Relaxed structures: Fm-3m Fe3Si(110) on Pnma GdGaO3(001)

2 cells of Fe3Si(110) on 1 of GdGaO3(001), with [001] along [100]; the film is strained by −1.4% and −4.5% in the plane and +3.2% along its normal. The learned potential PET-MAD placed the film on the substrate, for up to three pairs of terminations. DFT then relaxed up to 6 Å on each side of the interface, with the rest of the substrate held and the rest of the film rigid, and the same atoms of each slab alone.

The interface (36 Fe, 14 Ga, 14 Gd, 42 O and 12 Si atoms), relaxed in r2SCAN+rVV10:
118
Lattice="5.5285 0 0 0 7.5784 0 0 0 43.2" pbc="T T F"
O 1.831 0.176 6.86
O 1.833 3.613 6.856
O 0.12 5.685 7.275
Gd 2.924 1.897 7.63
Gd 2.43 5.685 7.665
Ga 0.165 3.82 7.761
Ga 0.165 7.55 7.763
O 5.217 1.896 7.944
O 3.902 4.176 8.71
O 3.904 7.19 8.711
O 1.075 4.144 9.421
O 1.078 7.218 9.419
O 2.538 1.894 9.773
Gd 5.154 5.683 10.198
Ga 2.778 3.797 10.319
Ga 2.779 7.571 10.319
Gd 0.343 1.895 10.429
O 2.974 5.684 10.881
O 4.409 0.439 11.375
O 4.408 3.35 11.376
O 1.659 0.392 11.911
O 1.659 3.397 11.911
O 0.166 5.684 12.431
Gd 3.112 1.895 12.87
Ga 0 0 12.958
Ga 0 3.789 12.958
Gd 2.416 5.684 13.046
O 5.362 1.895 13.486
O 3.869 4.181 14.006
O 3.869 7.186 14.006
O 1.105 4.181 14.553
O 1.105 7.186 14.553
O 2.598 1.895 15.073
Gd 5.181 5.684 15.512
Ga 2.764 0 15.601
Ga 2.764 3.789 15.601
Gd 0.348 1.895 15.689
O 2.93 5.684 16.128
O 4.423 0.392 16.648
O 4.423 3.397 16.648
O 1.659 0.392 17.196
O 1.659 3.397 17.196
O 0.166 5.684 17.716
Ga 0 0 18.243
Gd 3.112 1.895 18.155
Ga 0 3.789 18.243
Gd 2.416 5.684 18.332
O 5.362 1.895 18.771
O 3.862 4.159 19.258
O 3.865 7.211 19.265
O 1.094 4.167 19.825
O 1.088 7.204 19.84
O 2.587 1.891 20.421
Ga 2.759 0.005 20.832
Ga 2.755 3.786 20.827
Gd 5.18 5.675 20.808
Gd 0.291 1.879 21.067
O 2.883 5.685 21.257
O 4.394 3.537 21.923
O 4.383 0.221 21.964
O 1.672 0.328 22.493
O 1.674 3.48 22.463
O 0.197 5.668 23.064
Gd 3.116 1.932 23.378
Gd 2.561 5.741 23.423
Ga 0.11 0.006 23.643
O 5.337 1.895 23.602
Ga 0.123 3.788 23.601
O 3.45 4.046 24.656
O 3.386 7.538 24.726
Fe 4.864 3.332 26.013
Fe 1.974 3.356 26.031
Fe 1.938 7.139 26.111
Fe 4.871 7.164 26.057
Fe 3.367 1.416 26.384
Fe 3.426 5.231 26.357
Si 0.638 5.26 26.432
Si 0.667 1.472 26.459
Si 3.418 3.341 28.244
Fe 0.646 3.35 28.239
Fe 2.059 1.45 28.319
Fe 4.761 1.455 28.298
Fe 2.063 5.236 28.295
Fe 4.76 5.237 28.302
Fe 0.641 7.132 28.272
Si 3.417 7.123 28.274
Si 0.642 1.427 30.28
Fe 3.415 1.433 30.311
Fe 2.012 3.322 30.28
Fe 4.813 3.329 30.284
Si 0.651 5.223 30.275
Fe 3.409 5.219 30.309
Fe 2.018 7.114 30.291
Fe 4.807 7.111 30.293
Fe 2.03 1.423 32.3
Fe 4.794 1.423 32.3
Fe 0.648 3.317 32.3
Si 3.412 3.317 32.3
Fe 2.03 5.212 32.3
Fe 4.794 5.212 32.3
Fe 0.648 7.106 32.3
Si 3.412 7.106 32.3
Si 0.648 1.423 34.347
Fe 3.412 1.423 34.347
Fe 2.03 3.317 34.347
Fe 4.794 3.317 34.347
Si 0.648 5.212 34.347
Fe 3.412 5.212 34.347
Fe 2.03 7.106 34.347
Fe 4.794 7.106 34.347
Fe 2.03 1.423 36.394
Fe 4.794 1.423 36.394
Fe 0.648 3.317 36.394
Si 3.412 3.317 36.394
Fe 2.03 5.212 36.394
Fe 4.794 5.212 36.394
Fe 0.648 7.106 36.394
Si 3.412 7.106 36.394

The slab of Pnma GdGaO3(001) alone (14 Ga, 14 Gd and 42 O atoms), relaxed in r2SCAN+rVV10:
70
Lattice="5.5285 0 0 0 7.5784 0 0 0 30.72" pbc="T T F"
O 1.831 0.176 6.629
O 1.833 3.613 6.625
O 0.12 5.685 7.043
Gd 2.924 1.897 7.399
Gd 2.43 5.685 7.433
Ga 0.165 3.82 7.529
Ga 0.165 7.55 7.532
O 5.217 1.896 7.713
O 3.902 4.176 8.479
O 3.904 7.19 8.48
O 1.075 4.144 9.189
O 1.078 7.218 9.188
O 2.538 1.894 9.542
Gd 5.154 5.683 9.967
Ga 2.778 3.797 10.088
Ga 2.779 7.571 10.088
Gd 0.343 1.895 10.198
O 2.974 5.684 10.649
O 4.409 0.439 11.144
O 4.408 3.35 11.144
O 1.659 0.392 11.679
O 1.659 3.397 11.679
O 0.166 5.684 12.199
Gd 3.112 1.895 12.638
Ga 0 0 12.727
Ga 0 3.789 12.727
Gd 2.416 5.684 12.815
O 5.362 1.895 13.254
O 3.869 4.181 13.774
O 3.869 7.186 13.774
O 1.105 4.181 14.322
O 1.105 7.186 14.322
O 2.598 1.895 14.842
Gd 5.181 5.684 15.281
Ga 2.764 0 15.369
Ga 2.764 3.789 15.369
Gd 0.348 1.895 15.458
O 2.93 5.684 15.897
O 4.423 0.392 16.417
O 4.423 3.397 16.417
O 1.659 0.392 16.964
O 1.659 3.397 16.964
O 0.166 5.684 17.484
Gd 3.112 1.895 17.924
Ga 0 0 18.012
Ga 0 3.789 18.012
Gd 2.416 5.684 18.1
O 5.362 1.895 18.539
O 3.872 4.193 19.049
O 3.872 7.175 19.049
O 1.119 4.192 19.602
O 1.119 7.175 19.602
O 2.584 1.895 20.146
Gd 5.196 5.684 20.568
Ga 2.748 0.001 20.651
Ga 2.748 3.788 20.651
Gd 0.359 1.895 20.771
O 2.957 5.684 21.182
O 4.429 0.339 21.582
O 4.429 3.45 21.581
O 1.606 0.352 22.277
O 1.606 3.437 22.277
O 0.275 5.684 23.037
Ga 5.364 0.026 23.231
Ga 5.364 3.763 23.231
Gd 3.091 1.895 23.312
Gd 2.601 5.684 23.368
O 5.426 1.895 23.687
O 3.721 3.957 24.156
O 3.721 7.411 24.156

The strained slab of Fm-3m Fe3Si(110) alone (36 Fe and 12 Si atoms), relaxed in r2SCAN+rVV10:
48
Lattice="5.5285 0 0 0 7.5784 0 0 0 24" pbc="T T F"
Fe 1.915 3.448 6.882
Fe 4.727 3.448 6.882
Fe 1.915 7.238 6.882
Fe 4.727 7.238 6.882
Si 0.557 1.554 6.991
Fe 3.321 1.554 7.034
Si 0.557 5.343 6.991
Fe 3.321 5.343 7.034
Fe 1.954 1.554 8.976
Fe 4.688 1.554 8.976
Fe 0.557 3.448 8.974
Si 3.321 3.448 8.994
Fe 1.954 5.343 8.976
Fe 4.688 5.343 8.976
Fe 0.557 7.238 8.974
Si 3.321 7.238 8.994
Si 0.557 1.554 10.984
Fe 3.321 1.554 11.005
Fe 1.919 3.448 11
Fe 4.723 3.449 11
Si 0.557 5.343 10.984
Fe 3.321 5.343 11.005
Fe 1.919 7.238 11
Fe 4.723 7.238 11
Fe 1.939 1.554 13.023
Fe 4.703 1.554 13.023
Fe 0.557 3.449 13.023
Si 3.321 3.449 13.023
Fe 1.939 5.343 13.023
Fe 4.703 5.343 13.023
Fe 0.557 7.238 13.023
Si 3.321 7.238 13.023
Si 0.557 1.554 15.071
Fe 3.321 1.554 15.071
Fe 1.939 3.449 15.071
Fe 4.703 3.449 15.071
Si 0.557 5.343 15.071
Fe 3.321 5.343 15.071
Fe 1.939 7.238 15.071
Fe 4.703 7.238 15.071
Fe 1.939 1.554 17.118
Fe 4.703 1.554 17.118
Fe 0.557 3.449 17.118
Si 3.321 3.449 17.118
Fe 1.939 5.343 17.118
Fe 4.703 5.343 17.118
Fe 0.557 7.238 17.118
Si 3.321 7.238 17.118
